Relaxed structures from a DFT study of P at the coincidence interface of Rh(111) with β-Si3N4(0001)

They can include metastable forms and reference structures, such as a clean host or a free molecule. Learned potentials proposed many of the starting structures, and made any amorphous part.

A slab (N96PRh125Si72), relaxed in r2SCAN with the first 67 atoms held:
294
Lattice="13.4368 0 0 -6.7184 11.6366 0 0 0 34" pbc="T T F"
N 11.208 1.063 15.329
N 2.041 1.396 15.323
N 6.912 1.42 15.329
N 4.489 4.951 15.323
N 0.187 5.293 15.323
N 8.804 5.268 15.328
N -2.246 8.872 15.328
N 6.876 9.137 15.328
N 2.033 9.157 15.329
Si 5.164 1.599 15.392
Si -1.199 2.487 15.392
Si 9.484 3.669 15.429
Si -1.53 5.523 15.445
Si 5.546 6.323 15.445
Si 2.751 7.554 15.392
Si 5.152 9.348 15.429
Si -1.201 10.26 15.429
Si -4.018 11.432 15.445
N -2.229 3.907 15.501
N 4.496 7.736 15.501
N -2.269 11.634 15.501
N 2.239 3.88 16.629
N 8.957 0.001 16.717
Si 1.521 2.249 16.732
N -0.155 2.424 16.71
N 4.697 2.535 16.71
Si 4.01 4.074 16.732
Si 1.185 5.317 16.732
N 2.175 6.682 16.71
N -4.48 7.759 16.713
Si 10.708 0.245 16.761
Si 7.87 1.396 16.761
N 9.006 2.753 16.848
Si 8.342 6.039 16.802
N 6.59 6.101 16.846
N -1.86 6.539 16.846
Si -2.683 8.087 16.802
Si 7.775 9.151 16.802
Si 1.574 9.999 16.761
N 4.597 10.22 16.848
N -0.169 10.304 16.848
N -4.733 10.638 16.846
Rh 6.217 4.757 18.527
Rh -0.51 6.887 18.527
Rh -5.709 11.633 18.527
Rh 10.272 2.327 18.563
Rh 8.904 4.658 18.646
Rh -1.767 9.263 18.646
Rh 3.595 9.336 18.563
Rh 6.298 9.356 18.646
Rh -0.433 11.614 18.563
Rh -0.466 2.344 18.696
Rh 4.921 2.306 18.696
Rh 2.261 6.99 18.696
Rh 3.647 0.03 18.823
Rh 8.957 0.001 18.842
Rh 11.728 0.05 18.779
Rh 7.529 2.376 18.779
Rh -1.799 4.586 18.823
Rh -3.114 6.835 18.813
Rh 4.869 7.025 18.823
Rh 7.474 7.038 18.813
Rh 0.896 9.214 18.779
Rh -4.362 9.404 18.813
Rh 2.267 2.317 18.878
Rh 0.871 4.637 18.878
Rh 3.578 4.686 18.878
N 4.479 -0.001 6.501
N -2.242 3.881 6.501
N 4.48 7.76 6.501
N 11.189 1.039 6.701
N 2.023 1.425 6.703
N 6.942 1.415 6.701
N 4.473 4.921 6.703
N 0.22 5.295 6.703
N 8.74 5.308 6.707
N -2.248 8.796 6.707
N 2.022 9.186 6.701
N 6.943 9.172 6.707
Si 5.361 1.446 6.943
Si 12.007 2.394 6.943
Si 2.786 7.801 6.943
Si 2.787 0.04 6.952
Si 9.504 3.922 6.95
Si -1.36 5.325 6.951
Si 5.29 6.274 6.951
Si 5.361 9.204 6.95
Si -1.43 10.15 6.95
N 8.957 0.001 8.095
Si 10.698 0.184 8.064
Si 7.929 1.417 8.064
Si 1.528 2.28 8.064
N 2.239 3.88 8.095
Si 3.98 4.064 8.064
Si 1.209 5.296 8.064
Si 8.245 6.16 8.071
N -4.48 7.759 8.103
Si -2.739 7.942 8.071
Si 7.929 9.175 8.071
Si 1.527 10.039 8.064
N 4.666 2.42 8.159
N -0.239 2.508 8.159
N 9.008 2.833 8.166
N -2.054 6.299 8.169
N 6.48 6.388 8.169
N 2.29 6.712 8.159
N 4.666 10.178 8.166
N -0.239 10.266 8.166
N -4.428 10.59 8.169
N 4.479 0.001 9.572
N 11.226 0.994 9.583
N 1.965 1.417 9.584
N 6.963 1.469 9.583
Si 5.214 1.614 9.627
Si -1.211 2.436 9.627
Si 9.432 3.711 9.636
N -2.241 3.88 9.572
N 4.508 4.875 9.584
N 0.243 5.348 9.584
N 8.683 5.297 9.59
Si -1.506 5.494 9.639
Si 5.509 6.316 9.639
Si 2.714 7.59 9.627
N 4.479 7.759 9.572
N -2.211 8.752 9.59
N 1.965 9.177 9.583
N 6.962 9.227 9.59
Si 5.214 9.372 9.636
Si -1.211 10.194 9.636
Si -4.005 11.467 9.639
N 8.957 0.001 11.034
Si 10.702 0.186 11.024
Si 7.925 1.42 11.024
Si 1.527 2.274 11.025
N 2.239 3.88 11.037
Si 3.985 4.066 11.025
Si 1.204 5.299 11.025
Si 8.246 6.154 11.033
N -4.48 7.759 11.044
Si -2.735 7.946 11.033
Si 7.923 9.177 11.033
Si 1.526 10.034 11.024
N -0.227 2.454 11.05
N 4.707 2.458 11.05
N 8.956 2.85 11.064
N -2.013 6.338 11.067
N 6.493 6.333 11.067
N 2.237 6.728 11.05
N -0.227 10.213 11.063
N 4.706 10.215 11.063
N -4.483 10.606 11.067
N 4.475 -0.001 12.518
N 11.214 1.024 12.472
N 1.995 1.408 12.472
N 6.943 1.444 12.472
Si 5.189 1.607 12.495
Si -1.205 2.461 12.495
Si 9.451 3.693 12.513
N -2.24 3.884 12.518
N 4.502 4.905 12.472
N 0.22 5.327 12.472
N 8.719 5.291 12.48
Si -1.53 5.494 12.52
Si 5.521 6.337 12.52
Si 2.732 7.572 12.495
N 4.481 7.757 12.518
N -2.223 8.787 12.48
N 1.996 9.172 12.472
N 6.939 9.199 12.48
Si 5.189 9.364 12.513
Si -1.205 10.22 12.513
Si -3.993 11.446 12.521
N 8.957 0.001 13.94
Si 10.706 0.185 13.911
Si 7.924 1.423 13.911
Si 1.523 2.269 13.908
N -0.227 2.453 13.924
N 4.707 2.458 13.924
N 2.239 3.88 13.927
Si 3.992 4.066 13.908
Si 1.202 5.305 13.908
Si 8.258 6.146 13.924
N 2.236 6.729 13.924
N -4.48 7.759 13.947
Si -2.733 7.96 13.924
Si 7.91 9.171 13.924
Si 1.524 10.032 13.911
N 8.962 2.843 13.956
N 6.508 6.32 13.964
N -2.009 6.358 13.964
N -0.225 10.221 13.956
N 4.698 10.213 13.956
N -4.502 10.6 13.964
Rh 6.286 1.527 20.85
Rh 11.618 1.545 20.849
Rh 2.249 8.557 20.85
Rh 0.889 1.525 20.923
Rh 4.944 3.884 20.924
Rh 0.877 6.219 20.92
Rh 8.921 6.187 20.912
Rh -3.103 8.51 20.913
Rh 4.915 8.556 20.948
Rh 7.617 8.571 20.913
Rh 3.631 1.542 20.979
Rh 8.953 1.556 20.958
Rh -0.474 3.836 20.981
Rh 2.238 3.872 21.034
Rh 7.596 3.891 20.963
Rh 10.288 3.853 20.954
Rh -1.785 6.183 20.963
Rh 3.562 6.249 20.979
Rh 6.249 6.204 20.963
Rh -0.453 8.51 20.964
Rh -4.468 10.878 20.964
Rh -1.766 10.858 20.953
Rh 0.888 10.85 20.957
Rh 3.593 10.859 20.96
Rh 6.292 10.864 20.967
Rh -0.44 0.776 23.137
Rh 4.941 0.775 23.144
Rh 7.615 0.778 23.129
Rh 10.303 0.769 23.129
Rh 6.271 3.106 23.127
Rh 8.947 3.106 23.143
Rh 11.633 3.084 23.137
Rh -0.453 5.425 23.142
Rh 4.925 5.433 23.142
Rh 10.289 5.419 23.133
Rh 0.889 7.746 23.133
Rh 3.574 7.767 23.14
Rh 6.268 7.77 23.127
Rh 8.957 7.753 23.095
Rh -5.807 10.087 23.148
Rh -3.12 10.071 23.124
Rh -0.451 10.07 23.144
Rh 2.234 10.081 23.127
Rh 4.94 10.088 23.145
Rh 2.243 0.771 23.151
Rh 0.883 3.102 23.169
Rh 3.589 3.094 23.169
Rh 2.243 5.434 23.167
Rh 7.596 5.436 23.154
Rh -1.79 7.735 23.151
Rh 0.9 0.005 25.328
Rh 11.647 0.004 25.324
Rh -0.448 2.327 25.318
Rh 2.243 2.325 25.332
Rh 4.925 2.325 25.315
Rh 7.609 2.319 25.321
Rh 10.297 2.32 25.303
Rh -1.796 4.644 25.326
Rh 0.894 4.637 25.344
Rh 3.581 4.642 25.341
Rh 6.266 4.644 25.325
Rh 8.954 4.65 25.315
Rh -3.143 6.976 25.295
Rh -0.442 6.978 25.321
Rh 2.241 6.984 25.31
Rh 4.923 6.984 25.321
Rh 7.614 6.989 25.293
Rh -4.472 9.305 25.301
Rh -1.79 9.305 25.318
Rh 0.9 9.306 25.32
Rh 3.584 9.312 25.301
Rh 6.273 9.31 25.318
Rh -3.138 11.634 25.327
Rh -0.448 11.633 25.303
Rh 2.239 11.632 25.308
Rh 6.286 1.545 27.478
Rh 8.954 1.545 27.468
Rh 11.624 1.553 27.478
Rh -0.485 3.892 27.482
Rh 4.958 3.892 27.475
Rh 7.621 3.879 27.476
Rh 10.289 3.878 27.474
Rh -1.796 6.214 27.458
Rh 0.888 6.22 27.476
Rh 3.591 6.222 27.48
Rh 6.277 6.211 27.458
Rh 8.956 6.209 27.456
Rh -3.135 8.523 27.458
Rh -0.447 8.531 27.477
Rh 2.243 8.54 27.466
Rh 4.926 8.534 27.474
Rh 7.614 8.523 27.459
Rh -4.482 10.832 27.458
Rh -1.783 10.845 27.477
Rh 6.262 10.848 27.48
Rh 0.905 10.857 27.467
Rh 3.575 10.861 27.468
Rh 0.82 1.509 27.561
Rh 3.658 1.505 27.564
Rh 2.239 3.956 27.573
P 2.24 2.317 29.081

A slab (N96PRh125Si72), relaxed in r2SCAN with the first 67 atoms held:
294
Lattice="13.4368 0 0 -6.7184 11.6366 0 0 0 34" pbc="T T F"
N 11.208 1.063 15.329
N 2.041 1.396 15.323
N 6.912 1.42 15.329
N 4.489 4.951 15.323
N 0.187 5.293 15.323
N 8.804 5.268 15.328
N -2.246 8.872 15.328
N 6.876 9.137 15.328
N 2.033 9.157 15.329
Si 5.164 1.599 15.392
Si -1.199 2.487 15.392
Si 9.484 3.669 15.429
Si -1.53 5.523 15.445
Si 5.546 6.323 15.445
Si 2.751 7.554 15.392
Si 5.152 9.348 15.429
Si -1.201 10.26 15.429
Si -4.018 11.432 15.445
N -2.229 3.907 15.501
N 4.496 7.736 15.501
N -2.269 11.634 15.501
N 2.239 3.88 16.629
N 8.957 0.001 16.717
Si 1.521 2.249 16.732
N -0.155 2.424 16.71
N 4.697 2.535 16.71
Si 4.01 4.074 16.732
Si 1.185 5.317 16.732
N 2.175 6.682 16.71
N -4.48 7.759 16.713
Si 10.708 0.245 16.761
Si 7.87 1.396 16.761
N 9.006 2.753 16.848
Si 8.342 6.039 16.802
N 6.59 6.101 16.846
N -1.86 6.539 16.846
Si -2.683 8.087 16.802
Si 7.775 9.151 16.802
Si 1.574 9.999 16.761
N 4.597 10.22 16.848
N -0.169 10.304 16.848
N -4.733 10.638 16.846
Rh 6.217 4.757 18.527
Rh -0.51 6.887 18.527
Rh -5.709 11.633 18.527
Rh 10.272 2.327 18.563
Rh 8.904 4.658 18.646
Rh -1.767 9.263 18.646
Rh 3.595 9.336 18.563
Rh 6.298 9.356 18.646
Rh -0.433 11.614 18.563
Rh -0.466 2.344 18.696
Rh 4.921 2.306 18.696
Rh 2.261 6.99 18.696
Rh 3.647 0.03 18.823
Rh 8.957 0.001 18.842
Rh 11.728 0.05 18.779
Rh 7.529 2.376 18.779
Rh -1.799 4.586 18.823
Rh -3.114 6.835 18.813
Rh 4.869 7.025 18.823
Rh 7.474 7.038 18.813
Rh 0.896 9.214 18.779
Rh -4.362 9.404 18.813
Rh 2.267 2.317 18.878
Rh 0.871 4.637 18.878
Rh 3.578 4.686 18.878
N 4.479 -0.001 6.501
N -2.242 3.881 6.501
N 4.48 7.76 6.501
N 11.189 1.039 6.701
N 2.023 1.425 6.703
N 6.942 1.414 6.701
N 4.473 4.921 6.703
N 0.221 5.294 6.703
N 8.74 5.308 6.707
N -2.248 8.796 6.707
N 2.022 9.186 6.701
N 6.943 9.172 6.707
Si 5.361 1.446 6.943
Si 12.007 2.394 6.943
Si 2.786 7.801 6.943
Si 2.787 0.04 6.951
Si 9.504 3.922 6.95
Si -1.36 5.325 6.951
Si 5.29 6.274 6.951
Si 5.361 9.204 6.95
Si -1.43 10.15 6.95
N 8.957 0.001 8.095
Si 10.698 0.184 8.064
Si 7.929 1.417 8.064
Si 1.528 2.28 8.064
N 2.239 3.88 8.096
Si 3.98 4.064 8.064
Si 1.209 5.296 8.064
Si 8.245 6.16 8.071
N -4.48 7.759 8.104
Si -2.739 7.942 8.071
Si 7.929 9.175 8.071
Si 1.527 10.039 8.064
N 4.666 2.42 8.159
N -0.239 2.508 8.159
N 9.008 2.833 8.166
N -2.054 6.299 8.169
N 6.48 6.388 8.169
N 2.29 6.712 8.159
N 4.666 10.178 8.166
N -0.239 10.266 8.166
N -4.428 10.59 8.169
N 4.478 0.001 9.572
N 11.226 0.994 9.583
N 1.966 1.417 9.584
N 6.963 1.469 9.583
Si 5.214 1.614 9.627
Si -1.211 2.436 9.627
Si 9.432 3.71 9.636
N -2.241 3.88 9.572
N 4.508 4.874 9.584
N 0.243 5.348 9.584
N 8.683 5.297 9.59
Si -1.506 5.494 9.639
Si 5.509 6.316 9.639
Si 2.714 7.59 9.627
N 4.479 7.759 9.572
N -2.21 8.752 9.59
N 1.964 9.177 9.583
N 6.962 9.227 9.59
Si 5.214 9.372 9.636
Si -1.211 10.194 9.636
Si -4.005 11.467 9.639
N 8.957 0.001 11.034
Si 10.702 0.186 11.024
Si 7.925 1.42 11.024
Si 1.527 2.274 11.025
N 2.239 3.88 11.037
Si 3.985 4.066 11.025
Si 1.204 5.3 11.025
Si 8.246 6.154 11.033
N -4.48 7.759 11.044
Si -2.735 7.946 11.033
Si 7.923 9.177 11.033
Si 1.526 10.034 11.024
N -0.227 2.454 11.05
N 4.707 2.458 11.05
N 8.956 2.849 11.064
N -2.013 6.338 11.067
N 6.493 6.333 11.067
N 2.237 6.728 11.05
N -0.228 10.213 11.064
N 4.706 10.214 11.063
N -4.483 10.606 11.067
N 4.475 -0.001 12.518
N 11.214 1.024 12.472
N 1.995 1.408 12.472
N 6.943 1.444 12.472
Si 5.189 1.607 12.495
Si -1.205 2.462 12.495
Si 9.451 3.693 12.513
N -2.24 3.884 12.518
N 4.502 4.904 12.472
N 0.22 5.328 12.472
N 8.719 5.291 12.48
Si -1.53 5.494 12.521
Si 5.521 6.337 12.52
Si 2.732 7.572 12.495
N 4.481 7.757 12.518
N -2.223 8.787 12.48
N 1.996 9.172 12.472
N 6.939 9.199 12.48
Si 5.189 9.364 12.513
Si -1.205 10.22 12.513
Si -3.993 11.446 12.521
N 8.957 0.001 13.94
Si 10.706 0.185 13.911
Si 7.924 1.424 13.911
Si 1.523 2.269 13.908
N -0.227 2.453 13.924
N 4.707 2.458 13.924
N 2.239 3.88 13.927
Si 3.992 4.066 13.908
Si 1.202 5.305 13.908
Si 8.258 6.146 13.924
N 2.236 6.729 13.924
N -4.48 7.759 13.947
Si -2.733 7.96 13.924
Si 7.91 9.171 13.924
Si 1.524 10.032 13.911
N 8.962 2.843 13.956
N 6.508 6.32 13.964
N -2.009 6.358 13.964
N -0.225 10.221 13.956
N 4.697 10.213 13.956
N -4.502 10.599 13.964
Rh 11.619 1.546 20.847
Rh 2.249 8.557 20.849
Rh 0.889 1.527 20.928
Rh 6.285 1.527 20.85
Rh 4.945 3.883 20.923
Rh 0.876 6.218 20.919
Rh 8.923 6.186 20.915
Rh -3.101 8.509 20.91
Rh 4.914 8.557 20.945
Rh 7.617 8.572 20.913
Rh 3.631 1.541 20.978
Rh 8.953 1.556 20.957
Rh -0.475 3.836 20.985
Rh 2.236 3.872 21.038
Rh 7.596 3.89 20.96
Rh 10.29 3.85 20.951
Rh -1.781 6.183 20.961
Rh 3.558 6.249 20.979
Rh 6.246 6.204 20.963
Rh -0.453 8.51 20.964
Rh 0.888 10.85 20.957
Rh -4.466 10.879 20.962
Rh -1.766 10.856 20.953
Rh 3.591 10.859 20.96
Rh 6.291 10.869 20.966
Rh -0.441 0.775 23.138
Rh 4.94 0.775 23.14
Rh 7.617 0.776 23.128
Rh 10.305 0.77 23.128
Rh 6.266 3.106 23.134
Rh 8.949 3.106 23.142
Rh 11.637 3.083 23.148
Rh 4.929 5.434 23.132
Rh 10.278 5.423 23.111
Rh 0.891 7.745 23.133
Rh -4.478 7.754 23.089
Rh 3.575 7.767 23.139
Rh 6.267 7.769 23.125
Rh -5.806 10.078 23.137
Rh -3.122 10.076 23.129
Rh -0.45 10.069 23.143
Rh 2.234 10.081 23.128
Rh 4.939 10.088 23.144
Rh 2.243 0.774 23.152
Rh 0.887 3.1 23.186
Rh 3.587 3.092 23.171
Rh -0.45 5.422 23.151
Rh 2.244 5.435 23.17
Rh 7.595 5.433 23.151
Rh -1.79 7.734 23.151
Rh 11.648 0.005 25.328
Rh -0.451 2.324 25.333
Rh 4.928 2.319 25.314
Rh 7.611 2.32 25.318
Rh 10.301 2.321 25.307
Rh -1.806 4.649 25.304
Rh 6.266 4.645 25.321
Rh 3.585 4.654 25.321
Rh 8.957 4.651 25.315
Rh -3.143 6.971 25.294
Rh -0.442 6.972 25.326
Rh 2.24 6.983 25.313
Rh 4.924 6.982 25.321
Rh 7.614 6.988 25.294
Rh -4.474 9.302 25.295
Rh -1.792 9.301 25.314
Rh 0.9 9.305 25.318
Rh 3.586 9.311 25.299
Rh 6.274 9.308 25.317
Rh -5.826 11.627 25.305
Rh -3.134 11.633 25.328
Rh -0.445 11.63 25.299
Rh 2.241 11.632 25.307
Rh 2.237 2.327 25.356
Rh 0.893 4.639 25.355
Rh 3.626 1.525 27.49
Rh 6.279 1.545 27.468
Rh 8.948 1.547 27.466
Rh 11.605 1.533 27.483
Rh 4.927 3.876 27.472
Rh 7.613 3.88 27.474
Rh 10.299 3.879 27.47
Rh -1.792 6.205 27.453
Rh 0.896 6.247 27.48
Rh 3.585 6.207 27.473
Rh 6.275 6.204 27.456
Rh 8.953 6.208 27.456
Rh -3.139 8.529 27.458
Rh -0.452 8.535 27.474
Rh 2.247 8.539 27.466
Rh 4.929 8.533 27.473
Rh 7.618 8.528 27.457
Rh -4.484 10.861 27.453
Rh -1.788 10.85 27.472
Rh 0.9 10.858 27.464
Rh 3.579 10.857 27.468
Rh 6.272 10.861 27.469
Rh 0.894 1.514 27.587
Rh -0.486 3.893 27.591
Rh 2.271 3.894 27.601
P 0.886 3.097 29.165

A slab (N96PRh124Si72), relaxed in r2SCAN with the first 67 atoms held:
293
Lattice="13.4368 0 0 -6.7184 11.6366 0 0 0 34" pbc="T T F"
N 11.208 1.063 15.329
N 2.041 1.396 15.323
N 6.912 1.42 15.329
N 4.489 4.951 15.323
N 0.187 5.293 15.323
N 8.804 5.268 15.328
N -2.246 8.872 15.328
N 6.876 9.137 15.328
N 2.033 9.157 15.329
Si 5.164 1.599 15.392
Si -1.199 2.487 15.392
Si 9.484 3.669 15.429
Si -1.53 5.523 15.445
Si 5.546 6.323 15.445
Si 2.751 7.554 15.392
Si 5.152 9.348 15.429
Si -1.201 10.26 15.429
Si -4.018 11.432 15.445
N -2.229 3.907 15.501
N 4.496 7.736 15.501
N -2.269 11.634 15.501
N 2.239 3.88 16.629
N 8.957 0.001 16.717
Si 1.521 2.249 16.732
N -0.155 2.424 16.71
N 4.697 2.535 16.71
Si 4.01 4.074 16.732
Si 1.185 5.317 16.732
N 2.175 6.682 16.71
N -4.48 7.759 16.713
Si 10.708 0.245 16.761
Si 7.87 1.396 16.761
N 9.006 2.753 16.848
Si 8.342 6.039 16.802
N 6.59 6.101 16.846
N -1.86 6.539 16.846
Si -2.683 8.087 16.802
Si 7.775 9.151 16.802
Si 1.574 9.999 16.761
N 4.597 10.22 16.848
N -0.169 10.304 16.848
N -4.733 10.638 16.846
Rh 6.217 4.757 18.527
Rh -0.51 6.887 18.527
Rh -5.709 11.633 18.527
Rh 10.272 2.327 18.563
Rh 8.904 4.658 18.646
Rh -1.767 9.263 18.646
Rh 3.595 9.336 18.563
Rh 6.298 9.356 18.646
Rh -0.433 11.614 18.563
Rh -0.466 2.344 18.696
Rh 4.921 2.306 18.696
Rh 2.261 6.99 18.696
Rh 3.647 0.03 18.823
Rh 8.957 0.001 18.842
Rh 11.728 0.05 18.779
Rh 7.529 2.376 18.779
Rh -1.799 4.586 18.823
Rh -3.114 6.835 18.813
Rh 4.869 7.025 18.823
Rh 7.474 7.038 18.813
Rh 0.896 9.214 18.779
Rh -4.362 9.404 18.813
Rh 2.267 2.317 18.878
Rh 0.871 4.637 18.878
Rh 3.578 4.686 18.878
N 4.479 -0.001 6.501
N -2.242 3.881 6.501
N 4.48 7.76 6.501
N 11.189 1.04 6.701
N 2.023 1.425 6.703
N 6.942 1.415 6.701
N 4.473 4.921 6.703
N 0.22 5.295 6.703
N 8.74 5.308 6.707
N -2.248 8.797 6.707
N 2.022 9.186 6.701
N 6.943 9.173 6.707
Si 5.361 1.446 6.943
Si 12.007 2.394 6.943
Si 2.786 7.801 6.943
Si 2.787 0.04 6.952
Si 9.504 3.922 6.95
Si -1.36 5.325 6.952
Si 5.29 6.274 6.952
Si 5.361 9.204 6.95
Si -1.43 10.15 6.95
N 8.957 0.001 8.095
Si 10.698 0.184 8.064
Si 7.929 1.417 8.064
Si 1.528 2.28 8.064
N 2.239 3.88 8.095
Si 3.98 4.064 8.064
Si 1.209 5.296 8.064
Si 8.245 6.16 8.071
N -4.48 7.759 8.102
Si -2.739 7.942 8.071
Si 7.929 9.175 8.071
Si 1.527 10.039 8.064
N 4.666 2.42 8.159
N -0.239 2.508 8.159
N 9.008 2.833 8.166
N -2.054 6.299 8.169
N 6.48 6.388 8.169
N 2.29 6.712 8.159
N 4.666 10.178 8.166
N -0.239 10.266 8.166
N -4.428 10.59 8.169
N 4.478 0.001 9.572
N 11.226 0.994 9.583
N 1.965 1.417 9.584
N 6.963 1.469 9.583
Si 5.214 1.614 9.627
Si -1.211 2.436 9.627
Si 9.432 3.711 9.636
N -2.241 3.88 9.572
N 4.508 4.875 9.584
N 0.243 5.348 9.584
N 8.683 5.297 9.59
Si -1.506 5.494 9.639
Si 5.509 6.316 9.639
Si 2.713 7.59 9.627
N 4.479 7.759 9.572
N -2.211 8.752 9.59
N 1.965 9.177 9.583
N 6.962 9.227 9.59
Si 5.214 9.372 9.636
Si -1.211 10.194 9.636
Si -4.005 11.467 9.639
N 8.957 0.001 11.034
Si 10.702 0.186 11.024
Si 7.925 1.42 11.024
Si 1.527 2.274 11.025
N 2.239 3.88 11.037
Si 3.985 4.067 11.025
Si 1.204 5.299 11.025
Si 8.246 6.154 11.033
N -4.48 7.759 11.043
Si -2.735 7.946 11.033
Si 7.923 9.177 11.033
Si 1.526 10.034 11.024
N -0.227 2.454 11.05
N 4.707 2.458 11.05
N 8.956 2.85 11.064
N -2.012 6.338 11.067
N 6.493 6.333 11.067
N 2.237 6.729 11.05
N -0.227 10.213 11.064
N 4.706 10.215 11.064
N -4.483 10.606 11.067
N 4.475 -0.001 12.518
N 11.214 1.024 12.472
N 1.995 1.408 12.472
N 6.943 1.444 12.472
Si 5.189 1.607 12.495
Si -1.205 2.461 12.495
Si 9.451 3.693 12.513
N -2.24 3.884 12.518
N 4.502 4.905 12.472
N 0.22 5.327 12.472
N 8.72 5.291 12.48
Si -1.53 5.494 12.521
Si 5.521 6.337 12.521
Si 2.732 7.572 12.495
N 4.481 7.757 12.518
N -2.224 8.787 12.48
N 1.996 9.172 12.472
N 6.939 9.199 12.48
Si 5.189 9.364 12.513
Si -1.205 10.22 12.513
Si -3.993 11.446 12.521
N 8.957 0.001 13.94
Si 10.706 0.185 13.911
Si 7.924 1.424 13.911
Si 1.523 2.269 13.908
N -0.227 2.453 13.924
N 4.707 2.458 13.924
N 2.239 3.88 13.927
Si 3.992 4.066 13.908
Si 1.202 5.305 13.908
Si 8.258 6.146 13.923
N 2.236 6.729 13.924
N -4.48 7.759 13.946
Si -2.734 7.96 13.923
Si 7.91 9.171 13.924
Si 1.524 10.032 13.911
N 8.962 2.843 13.956
N 6.509 6.32 13.964
N -2.009 6.358 13.964
N -0.225 10.221 13.956
N 4.698 10.213 13.956
N -4.502 10.599 13.964
Rh 6.286 1.527 20.849
Rh 11.618 1.546 20.847
Rh 2.249 8.557 20.849
Rh 0.888 1.524 20.92
Rh 4.949 3.886 20.919
Rh 0.877 6.219 20.921
Rh 8.921 6.187 20.916
Rh -3.104 8.508 20.913
Rh 4.914 8.555 20.948
Rh 7.616 8.57 20.913
Rh 3.634 1.545 20.976
Rh 8.952 1.557 20.958
Rh -0.476 3.834 20.979
Rh 2.238 3.874 21.038
Rh 7.599 3.891 20.962
Rh 10.287 3.853 20.95
Rh -1.786 6.184 20.962
Rh 3.558 6.249 20.978
Rh 6.25 6.206 20.963
Rh -0.454 8.51 20.964
Rh 0.889 10.85 20.957
Rh -4.467 10.872 20.961
Rh -1.766 10.856 20.952
Rh 3.592 10.858 20.96
Rh 6.29 10.862 20.966
Rh -0.438 0.772 23.132
Rh 2.244 0.76 23.124
Rh 4.939 0.773 23.139
Rh 7.617 0.776 23.127
Rh 10.302 0.769 23.127
Rh 6.265 3.108 23.131
Rh 8.947 3.106 23.143
Rh 11.638 3.087 23.14
Rh -0.461 5.427 23.128
Rh 4.933 5.436 23.127
Rh 10.287 5.419 23.133
Rh 0.888 7.746 23.133
Rh 3.575 7.766 23.138
Rh 6.269 7.772 23.131
Rh 8.957 7.756 23.101
Rh -3.122 10.073 23.133
Rh -0.451 10.068 23.145
Rh 2.233 10.081 23.128
Rh 4.939 10.086 23.145
Rh 0.885 3.098 23.168
Rh 3.588 3.091 23.167
Rh 2.243 5.434 23.169
Rh 7.597 5.437 23.154
Rh -1.792 7.736 23.155
Rh -5.807 10.091 23.157
Rh 0.893 0.007 25.327
Rh 11.643 0.001 25.323
Rh -0.471 2.315 25.309
Rh 2.245 2.327 25.343
Rh 4.946 2.312 25.308
Rh 7.609 2.32 25.321
Rh 10.295 2.322 25.301
Rh -1.795 4.646 25.321
Rh 6.26 4.644 25.324
Rh 8.951 4.652 25.318
Rh -3.142 6.972 25.305
Rh -0.44 6.972 25.325
Rh 2.24 6.998 25.312
Rh 4.924 6.981 25.322
Rh 7.61 6.986 25.304
Rh -4.472 9.305 25.307
Rh -1.79 9.3 25.321
Rh 0.9 9.305 25.322
Rh 3.583 9.312 25.301
Rh 6.274 9.309 25.322
Rh -3.131 11.631 25.324
Rh -0.445 11.629 25.302
Rh 2.239 11.632 25.311
Rh 0.902 4.64 25.357
Rh 3.57 4.652 25.351
P 2.253 3.81 27.257
Rh 3.596 1.549 27.489
Rh 6.272 1.546 27.473
Rh 8.954 1.545 27.468
Rh 11.642 1.549 27.473
Rh 0.901 1.587 27.487
Rh -0.463 3.872 27.491
Rh 4.892 3.873 27.487
Rh 7.612 3.875 27.478
Rh 10.294 3.875 27.475
Rh -1.788 6.202 27.459
Rh 0.913 6.186 27.484
Rh 3.583 6.22 27.487
Rh 6.268 6.197 27.459
Rh 8.955 6.207 27.464
Rh -3.14 8.526 27.465
Rh -0.446 8.526 27.48
Rh 2.24 8.536 27.472
Rh 4.926 8.535 27.474
Rh 7.619 8.528 27.466
Rh -1.786 10.85 27.474
Rh -4.484 10.867 27.459
Rh 0.9 10.861 27.468
Rh 3.579 10.865 27.469
Rh 6.268 10.857 27.478
